Relaxed surfaces of Mg2N6HfZr3 (P3m1)

Miller indices refer to the conventional cell with roughly a = 3.2 Å, c = 15.8 Å. A slab's termination, or an adsorbate's site, needn't be the most stable one. Unless it was free, the lattice is the bulk crystal's, which may come from another functional.

A (0001) slab (1 Hf, 2 Mg, 6 N and 3 Zr atoms), relaxed in r2SCAN with the first 4 atoms held:
12
Lattice="3.2044 0 0 -1.6022 2.7751 0 0 0 29.5083" pbc="T T F"
Zr 0 1.85 12.896
N 1.602 0.925 14.126
Mg 0 0 15.403
N 0 1.85 16.793
Mg 0 0 7.556
N 1.602 0.925 8.751
Zr 0 1.85 10.043
N 0 0 11.477
Hf 1.602 0.925 17.979
N 0 0 19.224
Zr 1.602 0.925 21.023
N 0 1.85 21.788

A (0001) slab (2 Hf, 4 Mg, 12 N and 6 Zr atoms), relaxed in r2SCAN with the first 10 atoms held:
24
Lattice="3.2044 0 0 0 5.5502 0 0 0 30.8321" pbc="T T F"
Zr 1.602 0.925 12.904
Zr 0 3.7 12.904
N 0 1.85 14.106
N 1.602 4.625 14.106
Mg 0 0 15.43
Mg 1.602 2.775 15.43
N 1.602 0.925 16.759
N 0 3.7 16.759
Zr 0 1.85 17.958
Zr 1.602 4.625 17.958
Mg 0 0.141 7.595
N 1.602 4.696 8.892
N 0 1.782 9.03
Hf 0 3.663 9.896
Hf 1.602 0.944 10.052
N 1.602 2.798 11.425
N 0 5.535 11.485
N 1.602 2.79 19.356
N 0 5.525 19.41
Zr 0 1.823 20.809
Zr 1.602 4.653 20.982
N 1.602 0.989 21.866
N 0 3.613 22.043
Mg 1.602 2.643 23.259

A (10-10) slab (4 Hf, 8 Mg, 24 N and 12 Zr atoms), relaxed in r2SCAN with the first 24 atoms held:
48
Lattice="3.2044 0 0 0 15.8321 0 0 0 28.8755" pbc="T T F"
Hf 1.602 2.518 12.125
Zr 1.602 5.387 12.125
N 1.602 9.242 12.125
N 1.602 14.538 12.125
N 0 3.908 13.05
Mg 0 7.912 13.05
N 0 11.878 13.05
Mg 0 15.815 13.05
N 1.602 1.373 13.975
N 1.602 6.589 13.975
Zr 1.602 10.44 13.975
Zr 1.602 13.308 13.975
Hf 0 2.518 14.9
Zr 0 5.387 14.9
N 0 9.242 14.9
N 0 14.538 14.9
N 1.602 3.908 15.825
Mg 1.602 7.912 15.825
N 1.602 11.878 15.825
Mg 1.602 15.815 15.825
N 0 1.373 16.75
N 0 6.589 16.75
Zr 0 10.44 16.75
Zr 0 13.308 16.75
N 0 11.882 7.783
Zr 1.602 10.483 8.488
Zr 1.602 13.284 8.493
N 0 9.262 9.374
N 0 14.505 9.374
N 1.602 11.882 10.23
Mg 1.602 0.056 10.401
Mg 1.602 7.871 10.403
Zr 0 10.435 11.246
N 0 1.383 11.281
N 0 6.549 11.268
Zr 0 13.325 11.251
Hf 1.602 2.506 17.62
Zr 1.602 5.387 17.607
N 1.602 9.273 17.616
N 1.602 14.498 17.617
Mg 0 7.963 18.465
Mg 0 15.781 18.469
N 0 3.915 18.625
N 1.602 1.376 19.479
N 1.602 6.57 19.507
Hf 0 2.58 20.342
Zr 0 5.367 20.361
N 1.602 3.927 21.064

A (10-11) slab (4 Hf, 8 Mg, 24 N and 12 Zr atoms), relaxed in r2SCAN with the first 19 atoms held:
48
Lattice="3.2044 0 0 1.6022 16.0735 0 0 0 27.2912" pbc="T T F"
N 3.204 2.891 11.591
N 1.602 8.305 11.601
N 1.602 0.234 12.064
Mg 3.204 6.835 12.282
N 1.602 13.521 12.515
N 1.602 5.372 12.965
N 3.204 10.741 12.967
Hf 3.204 1.202 13.173
Zr 1.602 9.166 13.63
Mg 3.204 14.619 13.647
Zr 3.204 4.028 13.668
Zr 1.602 11.991 14.125
N 1.602 2.412 14.324
N 3.204 7.825 14.334
N 1.602 15.829 14.798
Mg 1.602 6.356 15.016
N 3.204 13.042 15.248
N 3.204 4.893 15.698
N 1.602 10.262 15.7
N 3.204 11.541 7.739
Zr 1.602 10.058 8.215
Zr 1.602 12.824 8.655
N 3.204 8.723 8.896
N 3.204 0.634 9.54
Mg 1.602 7.268 9.661
N 3.204 13.768 9.752
N 1.602 11.169 10.165
Hf 1.602 1.48 10.34
N 3.204 5.808 10.301
Mg 1.602 15.069 10.773
Zr 3.204 9.626 10.942
Zr 1.602 4.568 10.967
Zr 3.204 12.465 11.438
Hf 1.602 0.701 15.942
Zr 1.602 3.561 16.334
Zr 3.204 8.575 16.387
Mg 1.602 14.177 16.367
Zr 3.204 11.585 16.87
N 3.204 1.961 17.038
N 1.602 7.33 17.026
N 3.204 15.368 17.506
Mg 3.204 5.873 17.66
N 1.602 12.563 17.901
N 1.602 4.395 18.391
Hf 3.204 0.243 18.795
Mg 3.204 13.622 18.933
Zr 3.204 3.029 19.006
N 1.602 1.527 19.502

A (01-11) slab (4 Hf, 8 Mg, 24 N and 12 Zr atoms), relaxed in r2SCAN with the first 19 atoms held:
48
Lattice="3.2044 0 0 -1.6022 16.0735 0 0 0 27.3097" pbc="T T F"
N 1.602 4.329 11.609
N 1.602 15.118 11.596
N 0 7.128 12.058
Mg 1.602 0.462 12.287
N 1.602 9.902 12.511
N 0 1.991 12.958
N 0 12.658 12.967
Zr 1.602 6.104 13.176
Zr 1.602 14.227 13.631
Hf 1.602 3.279 13.672
Mg 0 8.752 13.652
Zr 1.602 11.402 14.126
N 0 4.808 14.343
N 0 15.598 14.33
N 1.602 7.608 14.791
Mg 0 0.941 15.021
N 0 10.381 15.244
N 1.602 2.47 15.692
N 1.602 13.137 15.7
N 0 11.852 7.743
Zr 1.602 13.338 8.221
Zr 1.602 10.569 8.658
N 0 14.673 8.894
N 1.602 6.687 9.527
Mg 0 0.059 9.659
N 0 9.629 9.753
N 1.602 12.231 10.169
N 1.602 1.516 10.316
Zr 0 5.812 10.307
Mg 1.602 8.309 10.806
Zr 0 13.777 10.945
Hf 0 2.735 10.974
Zr 0 10.929 11.436
Zr 0 6.627 15.969
Hf 0 3.746 16.338
Mg 1.602 9.232 16.386
Zr 0 14.829 16.385
Zr 0 11.834 16.87
N 0 0.017 17.024
N 1.602 5.256 17.014
N 0 8.048 17.541
Mg 1.602 1.463 17.666
N 1.602 10.865 17.916
N 0 2.981 18.36
Zr 1.602 7.2 18.918
Hf 1.602 4.364 18.953
Mg 0 9.861 18.99
N 0 5.788 19.498

A (01-13) slab (5 Hf, 10 Mg, 30 N and 15 Zr atoms), relaxed in r2SCAN with the first 23 atoms held:
60
Lattice="3.2044 0 0 -1.6022 17.8876 0 0 0 27.9957" pbc="T T F"
N 1.602 1.646 11.72
N 0 7.554 11.749
Hf 0 3.09 12.006
N 1.602 4.751 12.178
Zr 1.602 12.254 12.412
Mg 0 9.586 12.77
Zr 1.602 6.92 13.127
N 1.602 14.388 13.381
Zr 0 16.084 13.534
N 0 11.624 13.789
N 1.602 17.604 13.78
Mg 1.602 1.276 14.005
N 0 2.937 14.176
N 1.602 8.845 14.205
Hf 1.602 4.381 14.462
N 0 6.042 14.634
Zr 0 13.546 14.869
Mg 1.602 10.878 15.227
Zr 0 8.212 15.583
N 0 15.679 15.837
Zr 1.602 17.376 15.99
N 1.602 1.007 16.236
N 1.602 12.916 16.245
Zr 1.602 10.104 7.548
N 1.602 11.904 8.464
N 0 9.372 8.586
Zr 0 13.596 8.667
N 1.602 15.004 8.847
Mg 0 16.768 9.172
N 0 0.394 9.333
N 1.602 6.397 9.43
Hf 1.602 1.865 9.617
N 0 3.297 9.896
Zr 0 11.042 10.022
Zr 0 5.563 10.249
Mg 1.602 8.227 10.313
N 0 13.112 10.846
Zr 1.602 14.808 11.091
N 1.602 10.312 11.318
N 0 16.306 11.348
Mg 0 0.003 11.527
Mg 0 2.565 16.444
N 1.602 4.207 16.615
N 0 10.17 16.598
Hf 0 5.648 16.915
N 1.602 7.284 17.125
Mg 0 12.119 17.598
Zr 1.602 14.894 17.553
Zr 1.602 9.424 17.945
N 1.602 17.136 18.102
Zr 1.602 0.739 18.381
N 0 2.223 18.655
N 0 14.069 18.727
Mg 1.602 3.741 18.819
N 0 5.499 19.084
N 1.602 11.293 19.179
Hf 1.602 6.94 19.28
N 0 8.55 19.526
Mg 1.602 13.28 19.977
Zr 0 10.445 20.353

A (01-14) slab (5 Hf, 10 Mg, 30 N and 15 Zr atoms), relaxed in r2SCAN with the first 16 atoms held:
60
Lattice="3.2044 0 0 0 19.3358 0 0 0 25.5954" pbc="T T F"
Zr 1.602 7.066 11.22
N 0 11.816 11.279
N 1.602 9.112 12.044
Zr 0 13.859 12.105
Zr 1.602 17.801 12.731
N 0 0.003 12.783
Mg 1.602 1.579 12.807
N 0 3.248 12.766
N 0 6.386 12.826
Mg 1.602 11.258 12.799
N 0 16.098 12.795
Hf 1.602 4.717 12.867
Zr 0 8.659 13.492
N 1.602 13.409 13.551
N 0 10.705 14.317
Zr 1.602 15.452 14.378
N 1.602 6.2 7.627
Zr 0 11.087 7.665
N 0 13.078 8.158
Zr 1.602 14.722 8.205
N 0 16.188 8.232
N 0 0.176 8.301
Mg 1.602 17.953 8.322
Hf 1.602 1.646 8.411
Mg 1.602 8.052 8.443
N 0 3.153 8.467
Zr 0 5.401 8.488
N 1.602 10.176 8.673
N 0 7.559 9.819
Zr 1.602 12.385 9.851
N 1.602 14.552 10.433
Mg 0 0.053 10.535
N 1.602 1.698 10.514
Zr 0 16.252 10.453
N 1.602 17.753 10.528
Hf 0 3.224 10.591
N 1.602 4.795 10.629
Mg 0 9.707 10.567
N 1.602 4.812 15.027
Mg 0 12.814 15.03
N 1.602 17.725 15.014
Zr 0 19.294 14.997
N 1.602 1.547 15.079
Mg 0 3.116 15.068
Hf 0 6.259 15.146
N 1.602 7.916 15.177
Zr 1.602 10.135 15.728
N 0 14.95 15.781
N 1.602 12.334 16.934
Zr 0 17.127 17.114
N 0 0.054 17.156
Zr 1.602 1.557 17.214
Mg 1.602 14.471 17.152
N 0 3.074 17.297
Mg 1.602 4.581 17.275
N 0 6.354 17.312
Hf 1.602 7.807 17.349
N 0 9.385 17.431
Zr 0 11.4 17.916
N 1.602 16.322 17.972

A (10-13) slab (5 Hf, 10 Mg, 30 N and 15 Zr atoms), relaxed in r2SCAN with the first 23 atoms held:
60
Lattice="3.2044 0 0 1.6022 17.8876 0 0 0 27.99" pbc="T T F"
N 3.204 1.526 11.741
N 3.204 13.506 11.77
Zr 1.602 0.032 12
N 1.602 16.181 12.131
Zr 1.602 8.765 12.412
Mg 3.204 11.414 12.76
Hf 1.602 14.089 13.121
N 1.602 6.638 13.384
Zr 3.204 4.935 13.534
N 1.602 3.444 13.795
N 3.204 9.423 13.804
Mg 3.204 1.837 13.995
N 1.602 0.235 14.197
N 1.602 12.214 14.226
Zr 1.602 16.628 14.457
N 3.204 14.889 14.587
Zr 3.204 7.474 14.869
Mg 1.602 10.123 15.216
Hf 3.204 12.797 15.578
N 3.204 5.347 15.84
Zr 1.602 3.644 15.99
N 3.204 2.152 16.251
N 1.602 8.132 16.26
Zr 1.602 10.941 7.567
N 1.602 9.13 8.466
N 3.204 11.67 8.602
Zr 3.204 7.439 8.67
N 1.602 6.029 8.85
Mg 3.204 4.273 9.173
N 1.602 2.761 9.323
N 1.602 14.636 9.444
Zr 3.204 1.273 9.59
N 3.204 17.702 9.895
Zr 3.204 9.981 10.03
Mg 1.602 12.804 10.294
Hf 3.204 15.431 10.291
N 3.204 7.916 10.853
Zr 1.602 6.223 11.091
N 1.602 10.73 11.33
N 3.204 4.728 11.354
Mg 1.602 3.128 11.528
Mg 1.602 0.544 16.454
N 3.204 10.916 16.621
N 1.602 16.841 16.645
Zr 3.204 15.345 16.912
N 1.602 13.629 17.061
Zr 1.602 6.134 17.597
Mg 3.204 8.907 17.629
Hf 1.602 11.546 17.969
N 1.602 3.918 18.104
Zr 3.204 2.399 18.392
N 1.602 0.937 18.673
N 3.204 6.976 18.733
Mg 1.602 17.272 18.827
N 1.602 9.784 19.121
N 3.204 15.515 19.148
Zr 1.602 14.085 19.324
N 3.204 12.362 19.368
Mg 1.602 7.844 19.991
Hf 3.204 10.688 20.485

A (01-12) slab (4 Hf, 8 Mg, 24 N and 12 Zr atoms), relaxed in r2SCAN with the first 20 atoms held:
48
Lattice="3.2044 0 0 0 16.7768 0 0 0 28.0202" pbc="T T F"
Zr 1.602 14.701 11.789
N 0 16.168 12.255
Mg 1.602 0.902 12.706
Zr 1.602 6.614 12.664
Mg 0 9.303 12.701
Zr 1.602 11.995 12.738
N 0 2.52 13.119
Hf 1.602 3.906 13.613
N 0 5.524 14.026
N 1.602 8.36 14.012
N 0 11.17 14.007
N 1.602 13.963 14.008
Zr 0 15.619 14.408
N 1.602 0.309 14.874
Mg 0 1.82 15.324
Zr 0 7.532 15.283
Mg 1.602 10.221 15.32
Zr 0 12.913 15.357
N 1.602 3.438 15.737
Hf 0 4.824 16.232
Zr 1.602 10.312 7.821
N 0 9.348 8.701
N 1.602 12.153 8.748
Zr 0 13.801 9.22
N 1.602 15.185 9.619
Mg 0 0.159 10.19
Zr 0 11.141 10.227
Mg 1.602 8.381 10.287
N 1.602 1.638 10.575
Hf 0 3.053 11.085
N 0 13.079 11.348
N 1.602 10.224 11.443
N 0 7.475 11.502
N 1.602 4.427 11.605
N 0 15.146 16.441
N 1.602 12.053 16.532
N 0 9.308 16.555
N 1.602 6.406 16.676
Zr 1.602 16.513 16.954
N 0 1.198 17.45
Mg 0 11.15 17.731
Mg 1.602 2.635 17.828
Zr 1.602 8.404 17.78
N 0 4.386 18.356
Hf 1.602 5.762 18.767
N 0 7.311 19.246
N 1.602 10.184 19.333
Zr 0 9.197 20.167

A (10-14) slab (5 Hf, 10 Mg, 30 N and 15 Zr atoms), relaxed in r2SCAN with the first 16 atoms held:
60
Lattice="3.2044 0 0 0 19.3358 0 0 0 25.5876" pbc="T T F"
Hf 1.602 18.742 11.187
N 0 14.028 11.271
N 1.602 16.743 12.044
Zr 0 11.959 12.08
N 0 0.014 12.743
Zr 1.602 8.018 12.705
Zr 1.602 1.755 12.834
N 0 3.27 12.766
Mg 1.602 4.885 12.769
N 0 6.505 12.775
N 0 9.726 12.773
Mg 1.602 14.542 12.761
N 1.602 12.435 13.543
Hf 0 17.149 13.459
N 0 15.15 14.317
Zr 1.602 10.366 14.352
N 1.602 0.304 7.637
Zr 0 14.741 7.65
N 0 12.756 8.14
N 0 6.33 8.25
N 0 9.64 8.205
Zr 1.602 11.117 8.18
Zr 1.602 4.837 8.336
Mg 1.602 7.881 8.283
N 0 3.301 8.422
Mg 1.602 17.784 8.409
Hf 0 1.075 8.509
N 1.602 15.657 8.682
Zr 1.602 13.437 9.831
N 0 18.265 9.826
Zr 0 9.573 10.414
N 1.602 11.268 10.408
N 1.602 4.812 10.472
Mg 0 6.427 10.493
N 1.602 8.077 10.505
Mg 0 16.109 10.52
N 1.602 1.638 10.567
Zr 0 3.262 10.562
N 1.602 1.679 15.03
Zr 0 6.503 14.991
N 1.602 8.103 14.978
Mg 0 12.993 15.019
Zr 0 0.164 15.106
Mg 0 3.324 15.052
N 1.602 4.945 15.069
N 1.602 17.754 15.059
Hf 1.602 15.651 15.688
N 0 10.889 15.76
N 1.602 13.606 16.756
N 0 6.429 17.131
Zr 0 8.7 17.082
Mg 1.602 11.377 17.13
Mg 1.602 1.872 17.247
Zr 1.602 4.907 17.203
N 0 3.402 17.289
N 0 16.211 17.271
Zr 1.602 17.993 17.331
N 0 0.07 17.359
N 1.602 9.512 17.932
Hf 0 14.363 18.002
